Relaxed point defects in Cu2CdSiSe2S2 (C2)

Each is one defect in a periodic cell, named by the atoms that it adds and removes. Nearby atoms may have rearranged, and its site needn't be the most stable one. Unless it was free, the lattice is the bulk crystal's, which may come from another functional.

Cu in place of one Si atom (Cd6Cu13S12Se12Si5, charge -3), relaxed in r2SCAN:
48
Lattice="3.3965 -8.3824 4.9683 3.3965 8.3824 4.9683 -5.0858 0 9.979" pbc="T T T"
S 0.656 1.28 2.054
Cu 1.199 2.81 3.575
Cu 1.09 -2.82 3.651
Se -0.515 -1.191 4.299
Cd 3.209 -0.026 4.911
Cd 3.281 5.666 4.974
Cd 3.479 -5.725 5.112
Se 1.463 -4.062 5.717
Se 1.358 1.642 5.735
Cu -0.296 -0.103 6.391
S 3.819 -1.533 6.911
S -2.071 1.27 7.003
S 3.875 4.084 6.963
Cu 2.126 -8.16 7.462
Si 2.126 -2.747 7.462
Si 2.129 2.933 7.461
S 0.433 -1.535 8.017
S 0.383 4.085 7.964
Cu 4.542 -0.099 8.537
Cu -1.392 -2.796 8.605
Cu -1.394 2.767 8.592
Se 2.787 -4.058 9.21
Se -3.108 -1.197 9.239
Se 2.896 1.647 9.193
Cd 0.773 -5.724 9.81
Cd 1.045 -0.025 10.013
Cd 0.983 5.667 9.952
Se 4.778 -1.194 10.624
Se -1.1 -4.023 10.696
Se -0.983 1.574 10.677
Cu 3.169 -2.822 11.273
Cu -2.743 -0.007 11.342
Cu 3.051 2.81 11.355
S 1.345 -1.583 12.014
S 1.288 4.111 11.994
Si -0.414 -8.279 12.452
Si -0.413 -2.721 12.451
Si -0.416 2.914 12.453
S -2.172 -1.584 12.89
S 3.597 1.278 12.871
S -2.123 4.108 12.915
Cu 1.91 -0.009 13.564
Se 0.27 -4.02 14.211
Se 0.154 1.575 14.229
Se 2.282 -1.201 15.667
Cu 0.557 -2.798 16.302
Cu 0.563 2.761 16.315
S 1.24 1.265 17.904

Cu in place of one Si atom (Cd6Cu13S12Se12Si5, charge -2, atomic moments summing to 0.9 μB), relaxed in r2SCAN:
48
Lattice="3.3965 -8.3824 4.9683 3.3965 8.3824 4.9683 -5.0858 0 9.979" pbc="T T T"
S 0.658 1.249 2.027
Cu 1.197 2.774 3.564
Cu 1.087 -2.821 3.661
Se -0.496 -1.163 4.316
Cd 3.215 -0.026 4.908
Cd 3.281 5.679 4.96
Cd 3.452 -5.721 5.078
Se 1.438 -4.055 5.725
Se 1.361 1.644 5.743
Cu -0.293 -0.091 6.408
S 3.825 -1.532 6.907
S -2.067 1.277 7.019
S 3.867 4.106 6.956
Cu 2.129 -8.158 7.462
Si 2.125 -2.727 7.461
Si 2.13 2.946 7.463
S 0.425 -1.533 8.019
S 0.395 4.108 7.971
Cu 4.539 -0.088 8.52
Cu -1.401 -2.803 8.599
Cu -1.38 2.791 8.595
Se 2.807 -4.051 9.197
Se -3.11 -1.201 9.238
Se 2.894 1.648 9.189
Cd 0.799 -5.72 9.844
Cd 1.04 -0.027 10.016
Cd 0.979 5.682 9.964
Se 4.76 -1.17 10.608
Se -1.095 -4.033 10.686
Se -0.98 1.577 10.674
Cu 3.169 -2.822 11.263
Cu -2.716 -0.006 11.335
Cu 3.066 2.767 11.378
S 1.341 -1.593 12.016
S 1.31 4.092 11.988
Si -0.415 -2.739 12.45
Si -0.414 -8.277 12.452
Si -0.414 2.91 12.45
S -2.171 -1.591 12.888
S 3.598 1.235 12.906
S -2.136 4.094 12.916
Cu 1.879 -0.013 13.574
Se 0.261 -4.029 14.218
Se 0.151 1.577 14.229
Se 2.282 -1.207 15.67
Cu 0.562 -2.805 16.306
Cu 0.548 2.781 16.309
S 1.236 1.27 17.887

Cd in place of one S atom (Cd7Cu12S11Se12Si6, charge +2), relaxed in r2SCAN:
48
Lattice="3.3965 -8.3824 4.9683 3.3965 8.3824 4.9683 -5.0858 0 9.979" pbc="T T T"
Cd 0.873 1.414 2.069
Cu 1.099 -2.825 3.585
Cu 1.35 3.187 4.024
Se -0.568 -1.19 4.211
Cd 3.404 -0.04 5.003
Cd 3.353 5.558 5.031
Se 1.372 -4.009 5.702
Se 1.404 1.559 5.722
Cu -0.341 -0.06 6.324
S 3.864 -1.556 6.995
S -2.073 1.25 7.027
S 3.869 4.021 6.999
Si 2.106 -2.693 7.443
Si 2.118 2.875 7.489
S 0.353 -1.541 7.909
S 0.392 4.071 7.954
Cu -1.399 2.814 8.517
Cu -1.405 -2.83 8.591
Cu 4.477 -0.048 8.585
Se 2.72 -4.027 9.217
Se -3.153 -1.26 9.236
Se 2.801 1.576 9.244
Cd 0.831 -0.044 9.929
Cd 0.777 -5.672 9.976
Cd 0.875 5.567 9.986
Se -1.141 -4.015 10.698
Se 4.748 -1.246 10.66
Se -1.131 1.672 10.655
Cu -2.293 -0.253 11.18
Cu 3.066 -2.883 11.325
Cu 3.085 2.74 11.347
S 1.325 -1.531 11.962
S 1.329 4.048 11.986
Si -0.398 -2.719 12.432
Si 5.406 0.06 12.409
Si -0.416 -8.29 12.458
Si -0.403 2.9 12.484
S 3.7 1.242 12.914
S -2.135 4.139 12.866
S -2.154 -1.567 12.961
Cu 1.913 -0.027 13.551
Se 0.319 -3.975 14.211
Se 0.252 1.593 14.234
Cd -1.803 -5.407 14.652
Se 2.313 -1.181 15.644
Cu 0.601 -2.735 16.272
Cu 0.58 2.744 16.362
S 1.192 1.195 17.907

Cd in place of one S atom (Cd7Cu12S11Se12Si6, charge -2), loosely relaxed in r2SCAN:
48
Lattice="3.3965 -8.3824 4.9683 3.3965 8.3824 4.9683 -5.0858 0 9.979" pbc="T T T"
Cd 0.764 1.385 2.09
Cu 1.074 -2.823 3.647
Cu 1.502 3.098 3.998
Se -0.688 -1.311 4.326
Cd 3.351 5.624 5.08
Se 1.41 -3.994 5.726
Se 1.334 1.627 5.951
Cu -0.337 -0.134 6.389
S 3.744 -1.448 6.849
S -2.088 1.223 7.036
S 3.861 4.05 7.018
Si 2.148 -2.684 7.419
Si 2.043 -8.298 7.505
Si 2.124 2.92 7.605
S 0.389 -1.554 8.012
S 0.387 4.108 8.036
Cu 4.508 -0.131 8.509
Cu -1.43 2.795 8.521
Cu -1.428 -2.771 8.686
Se 2.817 -4.094 9.162
Se -3.161 -1.17 9.287
Se 2.964 1.639 9.301
Cd 0.892 -5.76 9.89
Cd 1.037 -0.017 9.927
Cd 0.8 5.54 10.091
Se -1.037 -4.137 10.65
Se -0.876 1.681 10.617
Se 4.713 -1.262 10.668
Cu -2.259 -0.129 11.241
Cu 3.091 -2.93 11.298
Cu 3.189 2.753 11.447
S 1.331 -1.583 11.913
S 1.431 4.068 12.066
Si -0.357 -2.811 12.4
Si -0.479 -8.272 12.453
Si -0.313 2.935 12.48
S -2.132 -1.766 12.833
S -1.994 4.228 12.901
S 3.572 1.122 12.968
Cu 1.78 -0.114 13.586
Cd -2.381 0.638 13.844
Se 0.366 -3.956 14.187
Se 0.117 1.548 14.234
Cd -1.583 -5.642 14.95
Se 2.239 -1.228 15.697
Cu 0.429 -2.751 16.334
Cu 0.543 2.773 16.293
S 1.168 1.233 17.832

Cd in place of one S atom (Cd7Cu12S11Se12Si6, charge -4), loosely relaxed in r2SCAN:
48
Lattice="3.3965 -8.3824 4.9683 3.3965 8.3824 4.9683 -5.0858 0 9.979" pbc="T T T"
Cd 0.624 0.988 2.01
Cu 1.38 3.257 2.766
Cu 1.037 -2.805 3.597
Cd 2.547 0.964 3.835
Se -0.769 -1.32 4.38
Cd 3.592 -5.488 5.257
Se 1.383 -3.973 5.733
Se 1.281 1.609 6.023
Cd 3.758 6.708 6.048
Cu -0.28 -0.167 6.456
S 3.812 -1.496 6.867
S -2.059 1.245 6.964
S 3.829 4.056 6.965
Si 2.208 -2.714 7.46
Si 2.147 2.904 7.598
S 0.453 -1.614 8.054
S 0.396 4.051 8.126
Cu 4.605 -0.168 8.524
Cu -1.259 -3.033 8.554
Cu -1.357 2.638 8.602
Se -2.923 -1.345 8.987
Se 2.942 -4.13 9.143
Se 2.993 1.582 9.279
Cd 0.942 -5.645 9.891
Cd 1.054 -0.023 9.965
Cd 0.721 5.54 10.164
Se -1.092 -4.159 10.711
Se 4.483 -1.27 10.729
Se -0.96 1.513 10.703
Cu -2.402 -0.397 11.267
Cu 3.05 -3.067 11.361
Cu 3.271 2.637 11.423
S 1.304 -1.65 11.921
S 1.448 3.896 11.953
Si -0.4 -8.299 12.441
Si -0.372 -2.849 12.476
Si 5.218 0.09 12.519
Si -0.357 2.898 12.502
S -2.011 -1.748 13.097
S 3.415 1.15 13.113
S -1.791 4.324 13.081
Cu 1.629 -0.163 13.594
Se 0.471 -4.035 14.196
Se 0.048 1.513 14.284
Se 2.163 -1.208 15.699
Cu 0.47 -2.901 16.44
Cu 0.516 2.681 16.399
S 1.292 1.234 17.998

Cd in place of one S atom (Cd7Cu12S11Se12Si6, charge +1, atomic moments summing to 0.6 μB), loosely relaxed in r2SCAN:
48
Lattice="3.3965 -8.3824 4.9683 3.3965 8.3824 4.9683 -5.0858 0 9.979" pbc="T T T"
Cd 0.791 1.454 2.047
Cu 1.093 -2.824 3.588
Cu 1.368 3.19 4.01
Se -0.629 -1.281 4.279
Cd 3.378 -0.051 4.997
Cd 3.355 5.599 5.038
Se 1.404 -4.024 5.689
Se 1.393 1.559 5.716
Cu -0.357 -0.068 6.329
S 3.85 -1.551 7.002
S -2.088 1.255 7.013
S 3.874 4.031 6.981
Si 2.1 -2.712 7.434
Si 2.124 2.888 7.475
S 0.357 -1.546 7.911
S 0.383 4.057 7.937
Cu -1.421 2.802 8.51
Cu -1.412 -2.825 8.59
Cu 4.515 -0.059 8.589
Se 2.724 -4.033 9.217
Se -3.144 -1.234 9.231
Se 2.837 1.59 9.218
Cd 0.765 -5.681 9.941
Cd 0.868 -0.014 9.895
Cd 0.817 5.515 10.015
Se -1.074 1.679 10.647
Se -1.14 -4.01 10.69
Se 4.743 -1.252 10.679
Cu -2.306 -0.21 11.182
Cu 3.05 -2.866 11.329
Cu 3.115 2.722 11.35
S 1.304 -1.503 11.921
S 1.359 4.024 12.004
Si -0.435 -8.28 12.449
Si -0.405 -2.69 12.41
Si 5.439 0.031 12.467
Si -0.391 2.901 12.486
S -2.175 -1.553 12.941
S 3.682 1.203 12.924
S -2.094 4.165 12.885
Cu 1.889 -0.043 13.547
Se 0.351 -3.918 14.167
Se 0.226 1.581 14.238
Cd -1.659 -5.456 14.778
Se 2.282 -1.185 15.651
Cu 0.561 -2.757 16.278
Cu 0.58 2.746 16.348
S 1.207 1.234 17.914

Cd in place of one S atom (Cd7Cu12S11Se12Si6, charge -1, atomic moments summing to 0.6 μB), loosely relaxed in r2SCAN:
48
Lattice="3.3965 -8.3824 4.9683 3.3965 8.3824 4.9683 -5.0858 0 9.979" pbc="T T T"
Cd 0.75 1.359 2.141
Cu 1.079 -2.843 3.636
Cu 1.502 3.085 3.991
Se -0.625 -1.224 4.232
Cd 3.365 5.628 5.083
Se 1.411 -4.013 5.718
Se 1.321 1.62 5.934
Cu -0.34 -0.156 6.372
S 3.752 -1.452 6.827
S -2.076 1.216 7.035
S 3.866 4.034 7.01
Si 2.17 -2.688 7.424
Si 2.124 2.915 7.59
S 0.398 -1.571 7.993
S 0.399 4.107 8.049
Cu 4.487 -0.132 8.498
Cu -1.423 2.799 8.521
Cu -1.417 -2.778 8.693
Se 2.82 -4.107 9.16
Se -3.138 -1.167 9.317
Se 2.936 1.62 9.287
Cd 0.874 -5.757 9.903
Cd 1.024 -0.054 9.943
Cd 0.869 5.609 10.056
Se 4.675 -1.289 10.637
Se -0.869 1.686 10.623
Se -1.056 -4.132 10.67
Cu 3.072 -2.963 11.308
Cu -2.277 -0.101 11.276
Cu 3.152 2.761 11.416
S 1.322 -1.616 11.949
S 1.425 4.107 12.042
Si -0.377 -2.825 12.427
Si 5.353 0.11 12.375
Si -0.451 -8.283 12.478
Si -0.301 2.954 12.474
S -2.14 -1.746 12.862
S 3.54 1.146 12.95
S -1.993 4.229 12.903
Cu 1.782 -0.123 13.591
Cd -2.31 0.644 13.894
Se 0.337 -3.997 14.229
Se 0.157 1.571 14.235
Cd -1.668 -5.594 14.904
Se 2.265 -1.215 15.706
Cu 0.459 -2.736 16.333
Cu 0.558 2.746 16.331
S 1.184 1.217 17.892

Cd in place of one S atom (Cd7Cu12S11Se12Si6, charge -3, atomic moments summing to 0.6 μB), loosely relaxed in r2SCAN:
48
Lattice="3.3965 -8.3824 4.9683 3.3965 8.3824 4.9683 -5.0858 0 9.979" pbc="T T T"
Cd 0.586 1.035 2.024
Cu 1.345 3.33 2.729
Cu 1.029 -2.815 3.595
Cd 2.587 0.941 3.821
Se -0.766 -1.311 4.348
Cd 3.591 -5.413 5.261
Se 1.367 -3.97 5.712
Se 1.255 1.611 5.951
Cd 3.774 6.602 6.082
Cu -0.287 -0.176 6.451
S 3.797 -1.501 6.863
S -2.062 1.221 6.985
S 3.847 4.018 6.959
Si 2.184 -2.713 7.451
Si 2.14 2.881 7.559
S 0.428 -1.612 8.049
S 0.402 4.036 8.095
Cu 4.595 -0.16 8.508
Cu -1.296 -2.992 8.601
Cu -1.35 2.635 8.595
Se 2.912 -4.137 9.129
Se -2.946 -1.295 9.119
Se 2.97 1.567 9.257
Cd 0.936 -5.694 9.886
Cd 1.021 -0.027 9.957
Cd 0.719 5.537 10.133
Se -1.075 -4.177 10.712
Se 4.553 -1.34 10.68
Se -0.951 1.544 10.72
Cu 3.037 -3.065 11.342
Cu -2.412 -0.333 11.35
Cu 3.244 2.655 11.392
S 1.318 -1.64 11.923
S 1.457 3.948 11.97
Si -0.415 -8.282 12.497
Si -0.346 -2.868 12.467
Si 5.203 0.033 12.462
Si -0.33 2.921 12.51
S 3.44 1.137 13.05
S -2.01 -1.783 13.089
S -1.801 4.305 13.106
Cu 1.673 -0.166 13.611
Se 0.503 -4.026 14.204
Se 0.075 1.511 14.279
Se 2.184 -1.201 15.747
Cu 0.545 2.659 16.407
Cu 0.486 -2.876 16.459
S 1.293 1.258 18.061

Cd in place of one Se atom (Cd7Cu12S12Se11Si6, charge +2), relaxed in r2SCAN:
48
Lattice="3.3965 -8.3824 4.9683 3.3965 8.3824 4.9683 -5.0858 0 9.979" pbc="T T T"
S 0.459 1.288 1.948
Cu 1.154 -2.77 3.523
Cu 1.438 2.494 3.542
Se -0.559 -1.188 4.239
Se 1.434 -3.951 5.647
Se 1.388 1.615 5.715
Cu -0.295 -0.037 6.355
S 3.876 -1.512 6.958
S 3.919 4.069 6.955
S -2.041 1.239 7.062
Si 2.11 -2.648 7.388
Si 2.138 -8.282 7.453
Si 2.178 2.934 7.456
S 0.387 -1.503 7.936
S 0.389 4.053 7.929
Cu -1.411 -2.756 8.542
Cu 4.522 0.021 8.471
Cu -1.401 2.782 8.598
Se 2.848 1.627 9.197
Se -3.091 -1.172 9.265
Cd 3.045 -4.082 9.43
Cd 0.855 0.054 9.914
Cd 0.616 -5.816 10.045
Cd 0.845 5.605 9.971
Se -1.055 -3.938 10.646
Se 4.856 -1.163 10.602
Se -1.109 1.623 10.694
Cu 3.128 2.844 11.292
Cu -2.808 0.033 11.363
Cu 3.266 -2.565 11.682
S 1.339 -1.457 11.94
S 1.339 4.094 11.963
Si -0.375 -2.67 12.449
Si -0.391 2.917 12.439
Si -0.427 -8.291 12.476
S 3.798 1.31 12.846
S -2.129 -1.513 12.901
S -2.167 4.086 12.926
Cu 2.04 0.015 13.543
Se 0.325 -3.964 14.191
Se 0.309 1.618 14.198
Cd -1.677 -5.538 14.881
Cd -1.67 0.015 14.9
Cd -1.622 5.593 14.946
Se 2.279 -1.175 15.661
Cu 0.565 -2.79 16.308
Cu 0.656 2.81 16.283
S 1.245 1.292 17.882

Cd in place of one Se atom (Cd7Cu12S12Se11Si6, charge -2), loosely relaxed in r2SCAN:
48
Lattice="3.3965 -8.3824 4.9683 3.3965 8.3824 4.9683 -5.0858 0 9.979" pbc="T T T"
S 0.483 1.361 1.968
Cu 1.062 -2.752 3.441
Cu 1.637 2.459 3.554
Se -0.526 -1.071 4.206
Cd 2.786 5.401 4.808
Se 1.398 -3.951 5.493
Se 1.341 1.619 5.761
Cu -0.362 -0.08 6.399
S 3.856 -1.416 6.81
S 3.823 4.107 6.869
S -2.123 1.207 7.06
Si 2.225 -2.825 7.355
Si 2.04 -8.042 7.539
Si 2.152 2.935 7.498
S 0.394 -1.626 7.856
S 0.453 4.042 8.183
Cu -1.469 -2.769 8.598
Cu 4.55 -0.158 8.582
Cu -1.428 2.755 8.597
Se 2.897 1.583 9.196
Cd 3.57 -3.819 9.312
Se -3.378 -1.376 9.268
Cd 1.005 -0.177 9.819
Cd 1.008 5.69 10.059
Cd 1.356 -4.975 10.384
Se -0.992 1.399 10.575
Se -1.154 -3.949 10.718
Se 4.652 -1.038 10.878
Cu -2.9 -0.025 11.239
Cu 3.247 2.745 11.33
Cu 2.886 -2.976 11.639
S 1.454 4.03 11.942
S 1.291 -1.437 12.064
Si -0.261 2.798 12.257
Si -0.48 -2.626 12.443
Si -0.435 -8.339 12.49
S -1.997 3.938 12.611
S -2.209 -1.452 12.904
S 3.885 1.61 13.187
Cu 2.138 0.158 13.577
Se 0.254 -3.976 14.163
Se 0.315 1.638 14.159
Cd -1.735 -5.574 14.861
Cd -1.719 0.124 14.864
Se 2.32 -1.194 15.625
Cu 0.543 -2.743 16.244
Cu 0.552 2.796 16.319
S 1.201 1.223 17.868

Cd in place of one Se atom (Cd7Cu12S12Se11Si6, charge -4), loosely relaxed in r2SCAN:
48
Lattice="3.3965 -8.3824 4.9683 3.3965 8.3824 4.9683 -5.0858 0 9.979" pbc="T T T"
S 0.66 1.426 2.057
Cu 1.011 -2.695 3.402
Cu 1.5 2.807 3.627
Se -0.543 -1.018 4.185
Cd 3.325 -5.638 4.978
Cd 2.191 5.046 5.028
Se 1.403 -3.932 5.405
Se 1.463 1.577 5.774
Cu -0.383 0.1 6.33
S 3.89 -1.442 6.745
S 3.748 4.106 6.901
S -2.136 1.262 7.136
Si 2.083 -2.697 7.304
Si 2.205 -7.988 7.466
Si -3.822 0.061 7.595
Si 2.132 2.854 7.57
S 0.237 -1.554 7.673
S 0.428 4.061 8.133
Cu 4.5 0.017 8.394
Cu -1.538 -2.668 8.574
Cu -1.37 2.727 8.743
Cd 3.086 -3.893 9.195
Se -3.417 -1.323 9.319
Se 2.757 1.51 9.258
Cd 2.024 -1.28 9.764
Cd 1.034 5.674 10.049
Cd 1.125 -5.234 10.317
Se -0.751 1.354 10.615
Se -1.187 -3.84 10.729
Se 4.935 -0.825 10.699
Cu -2.736 0.073 11.188
Cu 3.271 2.775 11.267
Cu 2.553 -3.21 11.589
S 1.496 4.056 11.958
Si -0.264 2.845 12.237
S 1.24 -1.434 12.331
Si -0.489 -2.619 12.541
S -1.902 4.074 12.667
S -2.239 -1.432 12.905
S 3.911 1.546 13.065
Cu 2.147 0.245 13.668
Se 0.211 -4.053 14.22
Se 0.336 1.737 14.194
Cd -1.618 0.122 14.825
Se 2.392 -1.139 15.652
Cu 0.621 -2.73 16.202
Cu 0.545 2.91 16.322
S 1.226 1.314 17.833

Cd in place of one Se atom (Cd7Cu12S12Se11Si6, charge +1, atomic moments summing to 0.6 μB), loosely relaxed in r2SCAN:
48
Lattice="3.3965 -8.3824 4.9683 3.3965 8.3824 4.9683 -5.0858 0 9.979" pbc="T T T"
S 0.445 1.295 1.945
Cu 1.158 -2.775 3.531
Cu 1.421 2.505 3.552
Se -0.55 -1.171 4.218
Se 1.426 -3.938 5.645
Se 1.409 1.602 5.722
Cu -0.31 -0.023 6.34
S 3.904 -1.444 6.883
S 3.909 4.068 6.956
S -2.059 1.216 7.093
Si 2.116 -8.27 7.444
Si 2.181 -2.63 7.393
Si 2.177 2.921 7.463
S 0.399 -1.499 7.895
S 0.41 4.047 7.984
Cu 4.514 0.015 8.481
Cu -1.388 -2.754 8.557
Cu -1.405 2.786 8.594
Se 2.846 1.622 9.214
Se -3.116 -1.202 9.269
Cd 2.953 -4.071 9.436
Cd 0.844 0.026 9.879
Cd 0.884 5.62 9.991
Cd 0.819 -5.727 10.066
Se -1.072 -3.972 10.648
Se 4.83 -1.181 10.608
Se -1.104 1.617 10.694
Cu -2.825 0.039 11.343
Cu 3.146 2.826 11.313
Cu 3.248 -2.596 11.704
S 1.325 -1.467 11.934
S 1.346 4.092 11.974
Si -0.395 -2.682 12.422
Si -0.389 2.919 12.435
Si -0.428 -8.302 12.481
S -2.14 -1.512 12.874
S 3.79 1.302 12.886
S -2.176 4.079 12.913
Cu 2.028 0.005 13.537
Se 0.314 -3.961 14.182
Se 0.317 1.632 14.196
Cd -1.704 -5.521 14.884
Cd -1.668 0.036 14.859
Cd -1.653 5.578 14.943
Se 2.291 -1.183 15.659
Cu 0.563 -2.787 16.301
Cu 0.639 2.793 16.308
S 1.246 1.277 17.9

Cd in place of one Se atom (Cd7Cu12S12Se11Si6, charge -1, atomic moments summing to 0.5 μB), loosely relaxed in r2SCAN:
48
Lattice="3.3965 -8.3824 4.9683 3.3965 8.3824 4.9683 -5.0858 0 9.979" pbc="T T T"
S 0.45 1.308 1.915
Cu 1.079 -2.758 3.434
Cu 1.557 2.411 3.518
Se -0.532 -1.102 4.196
Cd 3.33 -5.541 4.881
Cd 3.079 5.531 4.881
Se 1.366 -3.939 5.505
Se 1.339 1.618 5.745
Cu -0.331 -0.091 6.393
S 3.876 -1.395 6.782
S 3.844 4.072 6.88
S -2.09 1.192 7.073
Si 2.244 -2.764 7.306
Si 2.035 -8.142 7.486
Si 2.143 2.925 7.493
S 0.433 -1.602 7.878
S 0.448 4.048 8.16
Cu 4.521 -0.105 8.537
Cu -1.403 -2.777 8.598
Cu -1.433 2.774 8.588
Se 2.871 1.588 9.207
Cd 3.421 -3.897 9.258
Se -3.255 -1.315 9.263
Cd 0.928 -0.105 9.852
Cd 0.988 5.683 10.061
Cd 1.324 -5.059 10.484
Se -1.035 1.512 10.636
Se -1.132 -3.961 10.716
Se 4.653 -1.159 10.762
Cu -2.853 0.009 11.268
Cu 3.213 2.747 11.345
Cu 2.927 -2.969 11.585
S 1.297 -1.456 12.027
S 1.418 4.053 11.97
Si -0.314 2.868 12.349
Si -0.468 -2.632 12.443
Si -0.432 -8.323 12.481
S -2.1 4.002 12.771
S -2.198 -1.462 12.898
S 3.865 1.498 13.113
Cu 2.1 0.104 13.549
Se 0.259 -3.97 14.177
Se 0.316 1.643 14.178
Cd -1.722 0.135 14.841
Se 2.312 -1.191 15.638
Cu 0.55 -2.758 16.266
Cu 0.586 2.778 16.323
S 1.213 1.227 17.886

Cd in place of one Se atom (Cd7Cu12S12Se11Si6, charge -3, atomic moments summing to 0.6 μB), loosely relaxed in r2SCAN:
48
Lattice="3.3965 -8.3824 4.9683 3.3965 8.3824 4.9683 -5.0858 0 9.979" pbc="T T T"
S 0.622 1.434 2.048
Cu 1.043 -2.681 3.389
Cu 1.564 2.746 3.633
Se -0.53 -1.026 4.215
Cd 3.345 -5.632 4.938
Cd 2.266 5.072 4.999
Se 1.387 -3.949 5.394
Se 1.423 1.59 5.776
Cu -0.365 0.042 6.388
S 3.875 -1.429 6.745
S 3.763 4.106 6.901
S -2.133 1.252 7.123
Si 2.126 -2.749 7.241
Si 2.179 -7.986 7.509
Si 2.128 2.876 7.561
S 0.337 -1.558 7.772
S 0.427 4.062 8.135
Cu 4.478 -0.046 8.469
Cu -1.513 -2.656 8.588
Cu -1.373 2.724 8.732
Cd 3.138 -3.884 9.198
Se -3.409 -1.309 9.309
Se 2.78 1.543 9.262
Cd 1.997 -1.148 9.771
Cd 1.002 5.687 10.033
Cd 1.111 -5.208 10.332
Se -0.745 1.358 10.609
Se -1.214 -3.869 10.728
Se 4.849 -0.883 10.782
Cu -2.743 0.103 11.179
Cu 3.237 2.782 11.306
Cu 2.527 -3.256 11.579
S 1.478 4.09 11.957
Si -0.266 2.852 12.229
S 1.273 -1.446 12.257
Si -0.433 -8.323 12.545
Si -0.493 -2.623 12.501
S -1.926 4.072 12.648
S -2.216 -1.41 12.885
S 3.918 1.587 13.106
Cu 2.157 0.232 13.627
Se 0.224 -4.031 14.194
Se 0.343 1.727 14.171
Cd -1.642 0.15 14.815
Se 2.37 -1.135 15.634
Cu 0.601 -2.719 16.196
Cu 0.527 2.852 16.331
S 1.199 1.272 17.854

Cd in place of one Si atom (Cd7Cu12S12Se12Si5, charge -2), loosely relaxed in r2SCAN:
48
Lattice="3.3965 -8.3824 4.9683 3.3965 8.3824 4.9683 -5.0858 0 9.979" pbc="T T T"
S 0.828 1.38 1.984
Cu 1.229 2.839 3.621
Cu 1.184 -2.88 3.654
Se -0.44 -1.337 4.491
Cd 3.201 -0.021 4.915
Cd 3.36 5.626 4.961
Se 1.472 -4.097 5.729
Se 1.357 1.643 5.744
Cu -0.272 -0.055 6.486
S 3.808 -1.548 6.884
S -2.071 1.278 7.021
S 3.878 4.09 6.967
Cd 2.129 -8.26 7.459
Si 2.127 -2.759 7.461
Si 2.129 2.944 7.46
S 0.444 -1.552 8.043
S 0.383 4.09 7.959
Cu 4.516 -0.049 8.442
Cu -1.392 -2.79 8.605
Cu -1.387 2.777 8.594
Se 2.777 -4.091 9.199
Se -3.097 -1.184 9.243
Se 2.897 1.65 9.184
Cd 0.749 -5.674 9.9
Cd 1.053 -0.02 10.006
Cd 0.902 5.627 9.964
Se 4.699 -1.341 10.43
Se -1.134 -3.999 10.701
Se -0.936 1.599 10.665
Cu 3.072 -2.881 11.274
Cu -2.632 -0.016 11.322
Cu 3.025 2.831 11.316
S 1.332 -1.571 12.007
S 1.289 4.127 12.001
Si -0.414 -8.278 12.452
Si -0.413 -2.718 12.45
Si -0.415 2.93 12.451
S -2.161 -1.574 12.896
S 3.428 1.369 12.947
S -2.12 4.127 12.905
Cu 1.796 -0.022 13.589
Se 0.305 -3.994 14.204
Se 0.106 1.6 14.24
Cd -1.58 -5.673 15.002
Se 2.27 -1.19 15.665
Cu 0.554 -2.792 16.301
Cu 0.556 2.77 16.311
S 1.24 1.273 17.887

Cd in place of one Si atom (Cd7Cu12S12Se12Si5, charge -1, atomic moments summing to 0.9 μB), loosely relaxed in r2SCAN:
48
Lattice="3.3965 -8.3824 4.9683 3.3965 8.3824 4.9683 -5.0858 0 9.979" pbc="T T T"
S 0.814 1.382 1.959
Cu 1.216 2.841 3.582
Cu 1.177 -2.884 3.656
Se -0.435 -1.342 4.501
Cd 3.203 -0.027 4.922
Cd 3.352 5.611 4.95
Se 1.47 -4.095 5.728
Se 1.359 1.65 5.726
Cu -0.253 -0.053 6.485
S 3.812 -1.553 6.887
S -2.057 1.27 7.027
S 3.866 4.094 6.968
Cd 2.138 -8.289 7.451
Si 2.127 -2.753 7.466
Si 2.127 2.925 7.462
S 0.438 -1.555 8.047
S 0.393 4.099 7.954
Cu 4.502 -0.042 8.444
Cu -1.406 -2.774 8.616
Cu -1.373 2.793 8.585
Se 2.777 -4.097 9.198
Se -3.115 -1.186 9.247
Se 2.896 1.657 9.203
Cd 0.758 -5.676 9.92
Cd 1.051 -0.023 10.003
Cd 0.902 5.61 9.976
Se 4.694 -1.344 10.423
Se -1.129 -4.003 10.698
Se -0.944 1.603 10.656
Cu 3.07 -2.879 11.269
Cu -2.63 0.001 11.307
Cu 3.04 2.841 11.357
S 1.33 -1.564 12.012
S 1.293 4.122 12.02
Si -0.412 -8.277 12.448
Si -0.414 -2.723 12.45
Si -0.415 2.918 12.454
S -2.165 -1.568 12.89
S -2.118 4.121 12.893
S 3.448 1.364 12.961
Cu 1.797 0.001 13.599
Se 0.303 -3.995 14.206
Se 0.114 1.598 14.251
Cd -1.587 -5.669 14.976
Se 2.282 -1.193 15.66
Cu 0.563 -2.782 16.297
Cu 0.543 2.786 16.318
S 1.23 1.266 17.877

Si in place of one S atom (Cd6Cu12S11Se12Si7, charge -2), loosely relaxed in r2SCAN:
48
Lattice="3.3965 -8.3824 4.9683 3.3965 8.3824 4.9683 -5.0858 0 9.979" pbc="T T T"
Si 0.717 1.264 2.151
Cu 1.095 -2.789 3.595
Cu 1.145 2.914 3.601
Se -0.656 -1.252 4.265
Cd 3.255 -0.014 4.866
Cd 3.412 5.693 5.029
Cd 3.397 -5.783 5.186
Se 1.409 -3.951 5.71
Se 1.408 1.669 5.705
Cu -0.28 -0.014 6.299
S 3.836 -1.503 6.923
S -2.079 1.277 6.967
S 3.866 4.07 6.986
Si 2.197 -8.198 7.442
Si 2.105 -2.666 7.45
Si 2.139 2.883 7.495
S 0.401 -1.449 7.95
S 0.378 4.027 7.981
Cu -1.351 -2.812 8.525
Cu 4.568 -0.072 8.54
Cu -1.43 2.751 8.591
Se 2.799 -3.916 9.249
Se -3.055 -1.211 9.165
Se 2.913 1.615 9.246
Cd 0.88 -5.634 9.858
Cd 0.945 0.018 9.989
Cd 0.841 5.546 9.992
Se -1.092 -4.02 10.65
Se 4.767 -1.209 10.686
Se -1.047 1.585 10.689
Cu -2.805 -0.102 11.297
Cu 3.12 -2.818 11.401
Cu 3.181 2.76 11.392
S 1.304 -1.56 11.981
S 1.352 4.021 11.981
Si -0.429 -8.277 12.41
Si -0.407 -2.77 12.462
Si -0.427 2.913 12.453
S -2.147 -1.605 12.876
S 3.693 1.187 12.932
S -2.096 4.161 12.96
Cu 1.884 -0.041 13.556
Se 0.24 -4.059 14.214
Se 0.203 1.589 14.217
Se 2.261 -1.218 15.638
Cu 0.534 -2.825 16.29
Cu 0.566 2.79 16.306
S 1.236 1.255 17.844
